Relaxed crystal structures

Ti2Ge (I4/mmm), relaxed in r2SCAN:
{"group": "I4/mmm", "cell": {"a": 3.694, "c": 14.324}, "sites": [["Ti", "4c", 0, 0.5, 0], ["Ti", "4e", 0, 0, 0.3224], ["Ge", "4e", 0, 0, 0.1389]]}
